Relaxed structures from a DFT study of gaseous CuCp(CNMe); name: (cyclopentadienyl)(methyl isocyanide)copper

They can include metastable forms and fragments. An ion may have rearranged or come apart. Learned potentials proposed many of the starting structures.

The neutral form of CuCp(CNMe) (7 C, 1 Cu, 8 H and 1 N atoms, singlet), relaxed in ωB97X-D3(BJ):
17
pbc="F F F"
Cu -0.142 0.252 0.023
C -1.999 1.378 -0.42
C -1.786 1.381 0.99
C -0.555 2.054 1.247
C -0.008 2.465 -0.003
C -0.9 2.048 -1.034
H -2.862 0.956 -0.936
H -2.457 0.963 1.741
H -0.12 2.24 2.229
H 0.92 3.021 -0.145
H -0.776 2.229 -2.102
C 0.755 -1.341 -0.11
N 1.322 -2.35 -0.195
C 2.017 -3.584 -0.3
H 3.099 -3.404 -0.236
H 1.782 -4.058 -1.264
H 1.709 -4.25 0.518

The cation of CuCp(CNMe) (7 C, 1 Cu, 8 H and 1 N atoms, charge +1, doublet), relaxed in ωB97X-D3(BJ):
17
pbc="F F F"
Cu -0.1 0.273 0.017
C -2.017 1.414 -0.452
C -1.779 1.41 0.992
C -0.559 2.101 1.261
C -0.039 2.517 0.026
C -0.963 2.083 -1.045
H -2.884 0.983 -0.951
H -2.442 0.969 1.738
H -0.131 2.29 2.245
H 0.879 3.087 -0.13
H -0.83 2.286 -2.108
C 0.815 -1.406 -0.116
N 1.363 -2.413 -0.198
C 2.045 -3.666 -0.301
H 3.122 -3.493 -0.175
H 1.844 -4.099 -1.29
H 1.675 -4.334 0.488

The anion of CuCp(CNMe) (7 C, 1 Cu, 8 H and 1 N atoms, charge -1, doublet), relaxed in ωB97X-D3(BJ):
17
pbc="F F F"
Cu 0.005 -0.065 -0.044
C -1.873 1.127 -0.27
C -1.83 1.583 1.075
C -0.697 2.416 1.224
C -0.022 2.485 -0.017
C -0.749 1.696 -0.96
H -2.668 0.53 -0.723
H -2.533 1.305 1.864
H -0.363 2.877 2.157
H 0.89 3.048 -0.226
H -0.561 1.643 -2.036
C 1.015 -1.528 0.531
N 1.654 -2.584 0.594
C 1.883 -3.455 -0.571
H 2.967 -3.572 -0.739
H 1.415 -3.048 -1.49
H 1.467 -4.458 -0.37
